Relaxed point defects in CuBiP2S6 (P-1)

Each is one defect in a periodic cell, named by the atoms that it adds and removes. Nearby atoms may have rearranged, and its site needn't be the most stable one. Unless it was free, the lattice is the bulk crystal's, which may come from another functional.

One Bi vacancy (Bi5Cu6P12S36, charge -3), loosely relaxed in r2SCAN+rVV10:
59
Lattice="6.895 -7.2041 0.0605 6.4158 0.4226 -9.9447 5.2288 6.4666 9.7823" pbc="T T T"
S 7.597 -0.89 -8.931
Bi 9.589 -2.498 -7.71
S 12.1 -3.621 -7.547
Cu 6.881 -0.047 -6.824
S 8.056 1.841 -6.299
P 9.703 0.901 -5.718
P 10.493 -6.201 -5.592
S 7.732 -1.817 -5.437
S 11.019 1.978 -4.598
S 11.784 -5.129 -4.477
P 9.022 -0.714 -4.348
S 10.715 -1.637 -3.771
S 4.508 -1.544 -3.719
Cu 5.714 0.339 -3.156
Cu 11.883 0.263 -3.195
S 14.161 0.176 -2.865
S 7.99 0.234 -2.83
S 8.692 -6.88 -2.699
S 13.585 -3.385 -2.49
Bi 9.282 2.766 -2.427
S 7.299 -3.233 -2.306
Bi 9.934 -4.321 -2.168
S 11.107 1.099 -1.09
S 4.954 1.248 -1.09
P 6.301 2.782 -0.874
P 12.407 2.648 -0.826
P 7.008 -4.333 -0.651
S 10.677 -2.329 -0.31
S 9.861 4.804 -0.301
S 4.465 -2.201 -0.11
S 7.948 1.967 -0.014
S 8.677 -5.127 0.121
S 14.067 1.897 0.06
P 12.274 -3.037 0.647
P 11.485 4.051 0.627
P 6.186 -2.883 0.814
S 13.595 -1.477 0.89
S 7.508 -1.453 1.072
S 11.102 2.95 2.239
S 5.292 3.04 2.217
Bi 8.306 3.928 2.19
S 9.82 6.46 2.645
S 10.589 -0.521 2.703
S 4.41 -0.451 2.753
Cu 12.839 -0.603 3.015
Cu 6.707 -0.592 3.091
S 14.054 1.238 3.621
S 7.871 1.322 3.691
P 9.596 0.347 4.19
S 6.744 4.827 4.373
S 7.493 -2.323 4.493
S 10.811 1.448 5.421
P 8.771 -1.243 5.533
P 8.061 5.89 5.498
S 10.453 -2.159 6.202
Cu 11.646 -0.301 6.81
Bi 9.035 2.14 7.534
S 6.34 3.312 7.479
S 10.861 0.616 8.88

One Cu vacancy (Bi6Cu5P12S36, charge -1), relaxed in r2SCAN+rVV10:
59
Lattice="6.895 -7.2041 0.0605 6.4158 0.4226 -9.9447 5.2288 6.4666 9.7823" pbc="T T T"
S 7.688 -0.897 -9.023
S 12.161 -3.617 -7.552
Bi 9.447 -2.381 -7.609
S 8.196 2.046 -6.119
P 9.8 0.978 -5.658
P 10.396 -6.211 -5.622
S 7.776 -1.755 -5.454
S 11.714 -5.135 -4.502
S 11.166 1.95 -4.518
P 9.06 -0.685 -4.362
S 10.738 -1.63 -3.756
S 4.5 -1.554 -3.741
Cu 5.694 0.331 -3.177
Cu 11.943 0.206 -3.148
S 14.201 0.094 -2.806
S 7.971 0.223 -2.839
S 8.679 -6.883 -2.709
S 13.497 -3.383 -2.422
Bi 9.248 2.655 -2.419
Bi 9.96 -4.399 -2.31
S 7.325 -3.272 -2.349
S 11.101 1.089 -1.088
S 4.928 1.201 -1.082
P 12.434 2.623 -0.849
P 6.266 2.732 -0.842
P 6.989 -4.359 -0.701
S 9.908 4.804 -0.284
S 10.607 -2.307 -0.186
S 4.463 -2.192 -0.156
S 14.098 1.865 0.02
S 7.926 1.975 0.021
S 8.652 -5.125 0.164
P 11.582 4.067 0.596
P 12.259 -3.067 0.679
P 6.097 -2.955 0.763
S 13.583 -1.524 0.931
S 7.44 -1.434 1.003
S 11.235 2.992 2.247
Bi 8.59 4.178 2.171
Bi 9.28 -3.09 2.339
S 5.026 3.037 2.258
S 9.783 6.554 2.616
S 10.545 -0.566 2.709
S 4.381 -0.402 2.727
Cu 12.804 -0.671 3.032
Cu 6.65 -0.53 3.065
S 13.936 1.219 3.661
S 7.842 1.337 3.662
P 9.512 0.38 4.229
S 6.756 4.772 4.356
S 7.477 -2.285 4.462
S 10.806 1.452 5.356
P 8.046 5.86 5.479
P 8.798 -1.234 5.582
S 10.48 -2.203 6.113
Cu 11.643 -0.315 6.728
S 6.388 3.276 7.447
Bi 9.015 2.173 7.576
S 10.892 0.566 8.83

One P vacancy (Bi6Cu6P11S36, charge +1), loosely relaxed in r2SCAN+rVV10:
59
Lattice="6.895 -7.2041 0.0605 6.4158 0.4226 -9.9447 5.2288 6.4666 9.7823" pbc="T T T"
S 7.671 -0.923 -8.93
Bi 9.545 -2.478 -7.645
S 12.23 -3.581 -7.528
Cu 6.898 -0.035 -6.839
S 8.05 1.849 -6.211
P 9.742 0.903 -5.676
P 10.495 -6.193 -5.567
S 7.739 -1.804 -5.472
S 11.037 1.972 -4.545
S 11.813 -5.129 -4.449
P 9.052 -0.75 -4.352
S 10.739 -1.69 -3.806
S 4.606 -1.573 -3.748
Cu 11.921 0.195 -3.219
Cu 5.755 0.321 -3.129
S 8.002 0.128 -2.776
S 14.162 0.109 -2.845
S 8.853 -6.923 -2.612
S 13.514 -3.391 -2.351
S 7.369 -3.339 -2.375
Bi 10.078 -4.424 -2.255
Bi 9.237 2.512 -2.297
S 11.156 1.029 -1.081
S 4.979 1.177 -1.021
P 12.455 2.611 -0.861
P 6.296 2.724 -0.773
P 6.999 -4.383 -0.7
S 9.91 4.786 -0.279
S 10.63 -2.326 -0.143
S 4.456 -2.202 -0.125
S 14.124 1.846 -0.007
S 7.956 1.95 0.113
S 8.653 -5.165 0.179
P 11.566 4.01 0.602
P 6.128 -2.945 0.745
P 12.29 -3.081 0.751
S 13.605 -1.528 0.981
S 7.459 -1.416 0.955
Bi 9.261 -3.125 2.21
S 11.22 2.905 2.229
Bi 8.634 4.144 2.168
S 5.02 3.036 2.325
S 9.869 6.578 2.597
S 4.353 -0.428 2.709
S 10.603 -0.685 2.826
Cu 6.614 -0.572 3.037
Cu 12.895 -0.688 3.092
S 7.83 1.243 3.649
S 14.038 1.217 3.668
P 9.503 0.327 4.215
S 6.812 4.774 4.42
S 7.481 -2.239 4.461
S 10.744 1.47 5.321
P 8.148 5.842 5.498
S 8.856 -1.328 5.636
Cu 12.103 0.398 6.745
S 6.352 3.284 7.442
Bi 8.985 2.195 7.547
S 10.878 0.578 8.826

One P vacancy (Bi6Cu6P11S36, charge -1), loosely relaxed in r2SCAN+rVV10:
59
Lattice="6.895 -7.2041 0.0605 6.4158 0.4226 -9.9447 5.2288 6.4666 9.7823" pbc="T T T"
S 7.634 -0.878 -8.88
Bi 9.521 -2.505 -7.663
S 12.221 -3.533 -7.459
Cu 6.847 0.06 -6.81
S 8.035 1.955 -6.189
P 9.718 0.96 -5.671
P 10.437 -6.157 -5.575
S 7.675 -1.72 -5.464
S 11.733 -5.085 -4.461
S 11.068 1.945 -4.535
P 8.99 -0.674 -4.34
S 4.529 -1.557 -3.759
S 10.664 -1.64 -3.785
Cu 5.694 0.332 -3.177
Cu 11.866 0.205 -3.116
S 7.964 0.276 -2.826
S 8.684 -6.914 -2.716
S 14.033 0.009 -2.63
S 7.248 -3.304 -2.375
S 13.552 -3.339 -2.436
Bi 9.313 2.788 -2.41
Bi 9.872 -4.399 -2.271
S 4.926 1.232 -1.094
S 11.037 1.137 -0.997
P 6.275 2.753 -0.883
P 12.379 2.645 -0.76
P 6.918 -4.379 -0.717
S 10.631 -2.303 -0.264
S 9.873 4.841 -0.248
S 4.413 -2.19 -0.054
S 8.611 -5.118 0.132
S 7.901 2.003 0.052
S 14.015 1.928 0.202
P 12.291 -3.034 0.62
P 11.513 4.072 0.674
P 6.072 -2.952 0.777
S 13.608 -1.487 0.867
S 7.456 -1.43 0.995
S 5.063 3.094 2.231
Bi 8.537 4.15 2.151
Bi 9.395 -2.954 2.277
S 11.128 3.009 2.327
S 10.617 -0.471 2.465
S 9.806 6.61 2.595
S 4.248 -0.342 2.66
Cu 6.464 -0.269 2.657
Cu 12.864 -0.648 2.967
S 13.974 1.244 3.654
S 7.817 1.105 3.763
P 9.525 0.095 4.127
S 6.793 4.804 4.33
S 8.932 -1.861 4.929
S 10.742 1.118 5.356
P 8.096 5.863 5.477
S 10.621 -2.377 5.987
Cu 11.619 -0.49 6.796
Bi 8.776 1.728 7.442
S 6.28 3.306 7.537
S 10.857 0.51 8.847

One P vacancy (Bi6Cu6P11S36, charge -3), relaxed in r2SCAN+rVV10:
59
Lattice="6.895 -7.2041 0.0605 6.4158 0.4226 -9.9447 5.2288 6.4666 9.7823" pbc="T T T"
S 7.694 -0.872 -8.947
Bi 9.527 -2.499 -7.638
S 12.115 -3.648 -7.54
Cu 6.92 -0.024 -6.846
S 8.099 1.855 -6.349
P 9.764 0.955 -5.664
P 10.49 -6.199 -5.599
S 13.934 -1.984 -5.418
S 7.746 -1.738 -5.409
S 11.733 -5.074 -4.462
P 8.993 -0.607 -4.272
S 10.679 -1.527 -3.688
S 4.502 -1.452 -3.612
Cu 11.86 0.389 -3.211
S 14.141 0.225 -2.924
Cu 5.577 0.489 -2.9
S 8.644 -6.84 -2.751
S 7.868 0.276 -2.761
S 7.179 -3.233 -2.33
Bi 10.028 -4.357 -2.193
S 13.269 -3.111 -2.068
Bi 8.738 2.884 -2.125
S 11.034 1.19 -1.136
S 4.868 1.452 -0.923
P 12.418 2.639 -0.9
P 6.92 -4.343 -0.709
S 10.839 -2.478 -0.288
S 9.944 4.839 -0.21
S 4.449 -2.167 -0.065
P 12.709 -3.756 -0.025
S 14.088 1.857 -0.037
S 8.594 -5.153 0.105
S 7.698 2.163 0.185
P 11.618 4.033 0.61
P 6.121 -2.947 0.798
S 13.667 -1.766 0.827
S 7.504 -1.498 1.033
Bi 9.805 -3.197 2.016
S 5.276 2.807 1.97
Bi 8.506 4.043 2.088
S 11.357 2.923 2.23
S 9.893 6.532 2.648
S 10.669 -0.587 2.659
Cu 12.96 -0.793 2.798
S 4.4 -0.535 2.822
Cu 6.68 -0.703 3.11
S 14.034 1.146 3.512
S 7.857 1.215 3.588
P 9.545 0.298 4.17
S 6.802 4.767 4.361
S 10.79 1.434 5.304
S 4.608 1.671 5.317
P 8.047 5.891 5.494
P 8.777 -1.265 5.562
S 10.444 -2.16 6.244
Cu 11.616 -0.276 6.741
S 6.424 3.339 7.437
Bi 9.013 2.189 7.537
S 10.843 0.563 8.845

One P vacancy (Bi6Cu6P11S36, charge -5), loosely relaxed in r2SCAN+rVV10:
59
Lattice="6.895 -7.2041 0.0605 6.4158 0.4226 -9.9447 5.2288 6.4666 9.7823" pbc="T T T"
S 7.686 -0.868 -8.957
S 12.1 -3.623 -7.553
Bi 9.504 -2.524 -7.638
Cu 6.937 0.005 -6.855
S 8.111 1.868 -6.287
P 10.529 -6.195 -5.583
P 9.771 0.949 -5.624
S 7.74 -1.739 -5.425
S 11.04 2.029 -4.551
S 11.783 -5.094 -4.44
P 8.988 -0.632 -4.262
S 10.679 -1.573 -3.716
S 4.462 -1.506 -3.661
Cu 11.871 0.31 -3.157
S 14.163 0.216 -2.93
Cu 5.568 0.427 -2.946
S 8.629 -6.862 -2.754
S 7.853 0.21 -2.745
S 7.14 -3.247 -2.341
S 13.319 -3.138 -2.271
Bi 10.129 -4.324 -2.135
Bi 8.651 2.876 -2.103
S 11.102 1.128 -1.094
S 4.832 1.323 -0.952
P 12.431 2.606 -0.881
P 6.92 -4.337 -0.707
S 10.749 -2.385 -0.353
S 9.95 4.824 -0.226
S 4.412 -2.174 -0.081
P 5.812 3.429 -0.104
S 14.125 1.867 -0.02
S 8.585 -5.135 0.119
S 7.789 2.078 0.23
P 11.613 4.025 0.608
P 6.106 -2.914 0.78
S 13.703 -1.622 0.85
S 7.437 -1.439 0.993
Bi 9.907 -3.189 1.991
Bi 8.386 4.026 2.025
S 5.233 2.823 2.17
S 11.393 2.938 2.241
S 10.692 -0.521 2.646
S 9.91 6.556 2.659
Cu 12.977 -0.728 2.844
S 4.376 -0.526 2.829
Cu 6.667 -0.623 3.057
S 14.077 1.205 3.572
S 7.859 1.26 3.613
P 9.55 0.32 4.16
S 6.756 4.79 4.347
S 7.5 -2.343 4.451
S 10.796 1.429 5.324
P 8.767 -1.259 5.523
P 8.012 5.891 5.486
S 10.429 -2.177 6.184
Cu 11.602 -0.314 6.752
Bi 9.032 2.213 7.536
S 6.435 3.314 7.451
S 10.848 0.557 8.854

One P vacancy (Bi6Cu6P11S36, charge -2, atomic moments summing to 0.8 μB), loosely relaxed in r2SCAN+rVV10:
59
Lattice="6.895 -7.2041 0.0605 6.4158 0.4226 -9.9447 5.2288 6.4666 9.7823" pbc="T T T"
S 7.682 -0.857 -8.953
Bi 9.528 -2.469 -7.645
S 12.107 -3.645 -7.534
Cu 6.909 -0.013 -6.844
S 8.092 1.861 -6.342
P 9.756 0.962 -5.657
P 10.483 -6.208 -5.609
S 7.734 -1.731 -5.409
S 11.713 -5.063 -4.466
P 8.988 -0.61 -4.275
S 10.681 -1.53 -3.703
S 4.519 -1.448 -3.624
Cu 11.862 0.387 -3.218
Cu 5.607 0.508 -2.988
S 14.142 0.215 -2.93
S 8.657 -6.838 -2.742
S 7.894 0.273 -2.739
S 7.172 -3.233 -2.327
Bi 9.98 -4.28 -2.217
Bi 8.803 2.876 -2.101
S 13.313 -3.062 -2.003
S 11.039 1.187 -1.133
S 4.905 1.513 -1.015
P 12.427 2.642 -0.905
P 6.917 -4.349 -0.704
S 10.843 -2.46 -0.295
S 9.928 4.831 -0.207
S 4.448 -2.163 -0.065
P 12.705 -3.757 -0.018
S 14.09 1.853 -0.037
S 8.61 -5.143 0.102
S 7.691 2.148 0.195
P 11.621 4.04 0.604
P 6.113 -2.95 0.803
S 13.629 -1.823 0.919
S 7.501 -1.497 1.032
S 5.23 2.751 1.915
Bi 9.743 -3.194 1.992
Bi 8.554 3.967 2.112
S 11.363 2.923 2.225
S 10.641 -0.583 2.635
S 9.882 6.531 2.638
S 4.397 -0.525 2.827
Cu 12.928 -0.806 2.883
Cu 6.676 -0.7 3.116
S 14.02 1.144 3.524
S 7.855 1.219 3.603
P 9.55 0.301 4.172
S 6.823 4.76 4.36
S 7.521 -2.407 4.517
S 10.804 1.424 5.306
S 4.605 1.673 5.325
P 8.057 5.9 5.504
P 8.785 -1.271 5.555
S 10.45 -2.168 6.235
Cu 11.631 -0.294 6.738
S 6.432 3.337 7.431
Bi 9.011 2.16 7.543
S 10.856 0.547 8.848

One P vacancy (Bi6Cu6P11S36, charge -4, atomic moments summing to 0.7 μB), relaxed in r2SCAN+rVV10:
59
Lattice="6.895 -7.2041 0.0605 6.4158 0.4226 -9.9447 5.2288 6.4666 9.7823" pbc="T T T"
S 7.689 -0.867 -8.954
Bi 9.514 -2.51 -7.639
S 12.105 -3.636 -7.547
Cu 6.929 -0.005 -6.854
S 8.108 1.863 -6.32
P 10.512 -6.2 -5.591
P 9.77 0.952 -5.646
S 7.741 -1.736 -5.417
S 11.03 2.068 -4.593
S 11.758 -5.087 -4.447
P 8.989 -0.618 -4.267
S 10.678 -1.548 -3.701
S 4.481 -1.48 -3.634
Cu 11.849 0.362 -3.178
S 14.142 0.226 -2.932
Cu 5.573 0.453 -2.914
S 8.637 -6.85 -2.753
S 7.86 0.244 -2.751
S 7.157 -3.24 -2.335
Bi 10.079 -4.338 -2.167
S 13.292 -3.117 -2.163
Bi 8.686 2.884 -2.109
S 11.064 1.164 -1.11
S 4.85 1.394 -0.934
P 12.425 2.624 -0.889
P 6.92 -4.34 -0.707
S 10.802 -2.433 -0.323
S 9.945 4.83 -0.216
S 4.43 -2.17 -0.074
P 12.709 -3.762 -0.036
S 14.106 1.862 -0.026
S 8.593 -5.141 0.11
S 7.739 2.116 0.21
P 11.616 4.031 0.609
P 6.113 -2.931 0.788
S 13.683 -1.698 0.834
S 7.474 -1.473 1.007
Bi 9.866 -3.195 2
S 5.256 2.811 2.064
Bi 8.445 4.028 2.056
S 11.377 2.931 2.235
S 10.682 -0.554 2.652
S 9.901 6.543 2.653
Cu 12.97 -0.763 2.816
S 4.395 -0.534 2.829
Cu 6.688 -0.673 3.076
S 14.057 1.173 3.54
S 7.86 1.236 3.599
P 9.549 0.308 4.165
S 6.78 4.777 4.352
S 7.509 -2.38 4.492
S 10.795 1.429 5.315
P 8.768 -1.261 5.544
P 8.028 5.891 5.49
S 10.432 -2.169 6.216
Cu 11.608 -0.299 6.751
S 6.431 3.328 7.445
Bi 9.023 2.201 7.538
S 10.847 0.558 8.852

One S vacancy (Bi6Cu6P12S35, charge +2), loosely relaxed in r2SCAN+rVV10:
59
Lattice="6.895 -7.2041 0.0605 6.4158 0.4226 -9.9447 5.2288 6.4666 9.7823" pbc="T T T"
S 7.665 -0.873 -8.86
Bi 9.584 -2.592 -7.838
S 12.159 -3.639 -7.581
Cu 6.919 -0.076 -6.76
S 8.069 1.815 -6.138
P 9.825 0.963 -5.715
P 10.409 -6.204 -5.613
S 7.68 -1.753 -5.259
P 9.299 -0.875 -4.599
S 11.092 2.007 -4.567
S 11.697 -5.133 -4.46
S 4.418 -1.629 -3.799
S 10.781 -1.618 -3.56
Cu 11.894 0.321 -3.126
Cu 5.112 0.356 -3.038
S 14.167 0.101 -2.815
S 8.631 -6.95 -2.704
S 13.574 -3.487 -2.497
S 7.408 -3.259 -2.338
Bi 9.405 3.131 -2.279
Bi 9.932 -4.572 -2.145
S 11.099 1.125 -1.042
S 5.044 1.111 -0.95
P 6.362 2.696 -0.857
P 12.421 2.642 -0.811
P 6.984 -4.349 -0.717
S 10.637 -2.342 -0.19
S 9.943 4.91 -0.249
S 4.455 -2.179 -0.135
S 14.11 1.886 0.041
S 8.059 1.972 -0.037
S 8.592 -5.174 0.216
P 12.334 -3.08 0.65
P 6.132 -2.939 0.747
P 11.571 4.057 0.675
S 13.628 -1.518 0.893
S 7.464 -1.413 0.994
S 5.1 3.03 2.226
Bi 8.502 4.074 2.232
Bi 9.361 -2.97 2.256
S 11.17 2.979 2.299
S 10.539 -0.497 2.66
S 4.412 -0.395 2.687
S 9.854 6.499 2.654
Cu 12.803 -0.635 2.957
Cu 6.63 -0.521 3.081
S 13.991 1.231 3.552
S 7.815 1.368 3.69
P 9.498 0.405 4.216
S 6.662 4.804 4.303
S 7.472 -2.295 4.436
S 10.813 1.458 5.35
P 7.978 5.844 5.436
P 8.756 -1.216 5.555
S 10.475 -2.162 6.083
Cu 11.618 -0.292 6.739
Bi 8.994 2.147 7.457
S 6.292 3.332 7.498
S 10.841 0.621 8.794

One S vacancy (Bi6Cu6P12S35, charge -2), loosely relaxed in r2SCAN+rVV10:
59
Lattice="6.895 -7.2041 0.0605 6.4158 0.4226 -9.9447 5.2288 6.4666 9.7823" pbc="T T T"
S 7.522 -0.867 -8.982
Bi 9.775 -2.511 -8.028
S 12.18 -3.578 -7.485
Cu 6.827 -0.136 -6.85
S 7.981 1.782 -6.314
P 9.715 0.883 -5.766
P 10.414 -6.208 -5.623
S 7.708 -1.835 -5.482
S 10.973 2.007 -4.639
S 11.714 -5.147 -4.494
P 8.982 -0.738 -4.414
S 4.507 -1.557 -3.8
S 10.678 -1.633 -3.798
Cu 11.896 0.252 -3.322
Cu 5.687 0.319 -3.198
S 14.126 0.135 -2.853
S 7.964 0.264 -2.907
S 8.673 -6.884 -2.713
S 13.502 -3.39 -2.452
Bi 9.222 2.723 -2.397
Bi 9.927 -4.431 -2.253
S 7.434 -3.156 -2.184
S 11.085 1.08 -1.157
S 4.957 1.168 -1.092
P 12.368 2.646 -0.881
P 6.257 2.724 -0.87
P 7.104 -4.226 -0.497
S 4.354 -2.126 -0.305
S 9.806 4.786 -0.299
S 10.559 -2.388 -0.109
S 7.917 1.922 -0.008
S 14.038 1.853 -0.019
S 8.763 -5.29 0.108
P 11.477 4.053 0.596
P 12.293 -3.086 0.688
S 13.568 -1.502 0.877
P 6.771 -2.742 1.143
Bi 8.447 4.012 2.143
S 11.097 2.925 2.205
S 5.315 2.973 2.237
Bi 9.191 -3.283 2.347
S 9.787 6.499 2.598
S 10.518 -0.606 2.722
S 4.433 -0.392 2.672
Cu 12.796 -0.68 2.988
Cu 6.476 -0.456 3.614
S 13.978 1.2 3.573
S 7.886 1.33 3.675
P 9.583 0.377 4.257
S 6.729 4.78 4.362
S 7.539 -2.303 4.461
S 10.866 1.468 5.365
P 8.03 5.865 5.464
P 8.805 -1.185 5.635
S 10.477 -2.119 6.26
Cu 11.609 -0.181 6.882
S 6.306 3.316 7.434
Bi 9.062 2.478 7.733
S 10.9 0.778 8.967

One S vacancy (Bi6Cu6P12S35, charge -4), loosely relaxed in r2SCAN+rVV10:
59
Lattice="6.895 -7.2041 0.0605 6.4158 0.4226 -9.9447 5.2288 6.4666 9.7823" pbc="T T T"
S 7.664 -0.894 -8.933
Bi 9.43 -2.58 -7.587
S 12.155 -3.617 -7.536
Cu 6.896 -0.057 -6.818
S 8.094 1.807 -6.156
P 10.457 -6.175 -5.619
S 7.78 -1.795 -5.485
P 9.748 0.775 -5.541
S 11.12 1.914 -4.581
S 11.73 -5.093 -4.474
P 8.897 -0.707 -4.056
S 10.793 -1.655 -3.837
S 4.42 -1.54 -3.813
Cu 11.986 0.166 -3.169
Cu 5.042 0.447 -2.982
S 14.239 0.174 -2.86
S 8.679 -6.819 -2.774
Bi 9.294 2.325 -2.456
S 13.657 -3.406 -2.36
S 7.111 -3.199 -2.36
Bi 10.24 -3.784 -2.331
S 11.236 1.041 -1.106
S 5.022 1.152 -0.917
P 12.487 2.67 -0.901
P 6.362 2.685 -0.824
P 6.951 -4.327 -0.729
S 9.859 4.869 -0.176
S 10.638 -2.259 -0.144
S 4.42 -2.127 -0.078
S 8.655 -5.037 0.129
S 8.02 1.928 0.082
S 14.123 1.939 0.052
P 11.532 4.062 0.57
P 12.314 -3.108 0.7
P 6.062 -2.94 0.764
S 13.613 -1.535 0.933
S 7.46 -1.47 1.021
Bi 8.575 4.014 2.086
S 11.224 2.905 2.175
Bi 9.097 -3.306 2.302
S 5.064 3.004 2.262
S 9.852 6.578 2.622
S 10.518 -0.55 2.682
S 4.331 -0.536 2.816
Cu 12.792 -0.609 2.952
Cu 6.623 -0.558 3.075
S 14.004 1.247 3.562
S 7.823 1.334 3.636
P 9.519 0.385 4.184
S 6.698 4.828 4.265
S 7.508 -2.287 4.481
S 10.802 1.49 5.316
P 7.939 5.907 5.434
P 8.825 -1.203 5.586
S 10.481 -2.172 6.12
Cu 11.646 -0.307 6.713
S 6.445 3.33 7.425
Bi 9.273 2.372 7.52
S 10.909 0.552 8.835

One S vacancy (Bi6Cu6P12S35, charge +1, atomic moments summing to 0.7 μB), relaxed in r2SCAN+rVV10:
59
Lattice="6.895 -7.2041 0.0605 6.4158 0.4226 -9.9447 5.2288 6.4666 9.7823" pbc="T T T"
S 7.666 -0.876 -8.879
S 12.16 -3.632 -7.585
Bi 9.552 -2.416 -7.595
Cu 6.906 -0.065 -6.752
S 8.082 1.828 -6.183
P 10.402 -6.212 -5.64
P 9.768 0.889 -5.599
S 7.795 -1.782 -5.393
S 11.703 -5.138 -4.502
S 11.102 1.979 -4.541
P 9.059 -0.687 -4.199
S 4.425 -1.623 -3.813
S 10.788 -1.642 -3.695
Cu 11.897 0.231 -3.099
Cu 5.104 0.367 -3.061
S 14.183 0.089 -2.81
S 8.656 -6.899 -2.737
S 13.584 -3.49 -2.514
S 7.398 -3.237 -2.358
Bi 9.436 3.068 -2.316
Bi 9.955 -4.432 -2.231
S 11.1 1.119 -1.037
S 5.007 1.151 -0.989
P 6.36 2.699 -0.878
P 12.448 2.619 -0.809
P 6.997 -4.335 -0.727
S 9.953 4.88 -0.268
S 10.645 -2.322 -0.195
S 4.467 -2.175 -0.166
S 14.134 1.898 0.025
S 8.044 1.963 -0.045
S 8.627 -5.148 0.167
P 12.334 -3.084 0.641
P 6.104 -2.943 0.737
P 11.582 4.041 0.661
S 13.63 -1.525 0.894
S 7.457 -1.423 0.995
Bi 9.335 -3.018 2.248
S 5.093 3.011 2.207
Bi 8.516 4.058 2.215
S 11.172 2.975 2.291
S 9.845 6.491 2.625
S 10.533 -0.525 2.667
S 4.392 -0.419 2.761
Cu 12.797 -0.655 2.963
Cu 6.64 -0.562 3.079
S 13.983 1.215 3.534
S 7.813 1.339 3.675
P 9.503 0.393 4.219
S 6.675 4.786 4.303
S 7.495 -2.32 4.437
S 10.804 1.461 5.343
P 7.985 5.846 5.427
P 8.765 -1.225 5.562
S 10.488 -2.167 6.091
Cu 11.638 -0.287 6.721
Bi 8.986 2.173 7.538
S 6.294 3.327 7.501
S 10.872 0.616 8.787

One S vacancy (Bi6Cu6P12S35, charge -1, atomic moments summing to 0.7 μB), loosely relaxed in r2SCAN+rVV10:
59
Lattice="6.895 -7.2041 0.0605 6.4158 0.4226 -9.9447 5.2288 6.4666 9.7823" pbc="T T T"
S 7.649 -0.911 -8.969
Bi 9.675 -2.561 -7.806
S 12.17 -3.62 -7.504
Cu 6.861 -0.068 -6.884
S 8.011 1.843 -6.303
P 9.719 0.92 -5.744
P 10.447 -6.191 -5.621
S 7.724 -1.792 -5.498
S 10.995 2.027 -4.619
S 11.734 -5.122 -4.488
P 9 -0.704 -4.396
S 4.506 -1.555 -3.769
S 10.691 -1.62 -3.802
Cu 11.9 0.265 -3.296
Cu 5.685 0.329 -3.19
S 7.957 0.247 -2.877
S 14.145 0.147 -2.847
S 8.692 -6.878 -2.726
S 13.507 -3.375 -2.427
Bi 9.22 2.702 -2.378
Bi 9.921 -4.417 -2.253
S 7.339 -3.228 -2.263
S 11.114 1.09 -1.145
S 4.935 1.191 -1.093
P 12.419 2.641 -0.88
P 6.247 2.739 -0.849
P 7.029 -4.319 -0.593
S 9.879 4.798 -0.285
S 10.563 -2.334 -0.148
S 4.577 -2.23 -0.144
S 7.901 1.94 0.024
S 14.081 1.866 0.008
S 8.711 -5.23 0.119
P 11.54 4.039 0.602
P 12.257 -3.068 0.688
P 6.404 -2.813 0.911
S 13.571 -1.509 0.9
Bi 8.499 4.067 2.135
S 11.155 2.933 2.219
S 5.159 3.017 2.249
Bi 9.19 -3.147 2.363
S 9.819 6.532 2.584
S 10.509 -0.564 2.703
S 4.409 -0.408 2.704
Cu 12.79 -0.655 3
S 14 1.221 3.579
Cu 6.441 -0.431 3.661
S 7.854 1.351 3.691
P 9.543 0.384 4.244
S 6.744 4.801 4.34
S 7.5 -2.29 4.466
S 10.846 1.451 5.37
P 8.052 5.87 5.452
P 8.806 -1.201 5.614
S 10.47 -2.158 6.206
Cu 11.646 -0.267 6.81
S 6.379 3.308 7.437
Bi 9.081 2.276 7.638
S 10.886 0.636 8.899

One S vacancy (Bi6Cu6P12S35, charge -3, atomic moments summing to 0.7 μB), loosely relaxed in r2SCAN+rVV10:
59
Lattice="6.895 -7.2041 0.0605 6.4158 0.4226 -9.9447 5.2288 6.4666 9.7823" pbc="T T T"
S 7.688 -0.903 -8.961
Bi 9.46 -2.495 -7.572
S 12.165 -3.607 -7.534
Cu 6.881 -0.013 -6.833
S 8.1 1.826 -6.186
P 10.45 -6.176 -5.602
S 7.759 -1.786 -5.542
P 9.723 0.788 -5.54
S 11.103 1.895 -4.561
S 11.765 -5.108 -4.45
P 8.841 -0.697 -4.092
S 10.735 -1.674 -3.871
S 4.426 -1.571 -3.819
Cu 11.948 0.121 -3.149
Cu 5.169 0.378 -2.99
S 14.22 0.154 -2.849
S 8.683 -6.863 -2.74
Bi 10.243 -3.945 -2.495
Bi 9.269 2.33 -2.443
S 13.634 -3.373 -2.346
S 7.163 -3.157 -2.327
S 11.192 1.011 -1.081
S 5.056 1.112 -0.937
P 12.452 2.625 -0.9
P 6.339 2.691 -0.827
P 6.992 -4.314 -0.721
S 9.879 4.892 -0.162
S 10.604 -2.255 -0.095
S 4.435 -2.162 -0.122
S 14.12 1.916 0.014
S 8.007 1.985 0.118
S 8.642 -5.041 0.173
P 11.548 4.056 0.567
P 12.289 -3.094 0.686
P 6.071 -2.954 0.759
S 13.609 -1.543 0.936
S 7.424 -1.428 1.003
Bi 8.608 4.038 2.098
Bi 9.255 -3.11 2.241
S 11.247 2.904 2.177
S 5.014 3.016 2.26
S 9.846 6.615 2.618
S 10.529 -0.531 2.684
S 4.354 -0.528 2.83
Cu 12.806 -0.596 2.951
Cu 6.649 -0.57 3.084
S 14.007 1.268 3.608
S 7.825 1.34 3.653
P 9.516 0.4 4.217
S 6.707 4.828 4.269
S 7.517 -2.29 4.47
S 10.805 1.49 5.334
P 7.946 5.892 5.451
P 8.831 -1.213 5.584
S 10.484 -2.174 6.128
Cu 11.653 -0.31 6.729
S 6.424 3.28 7.41
Bi 9.111 2.293 7.572
S 10.914 0.589 8.823
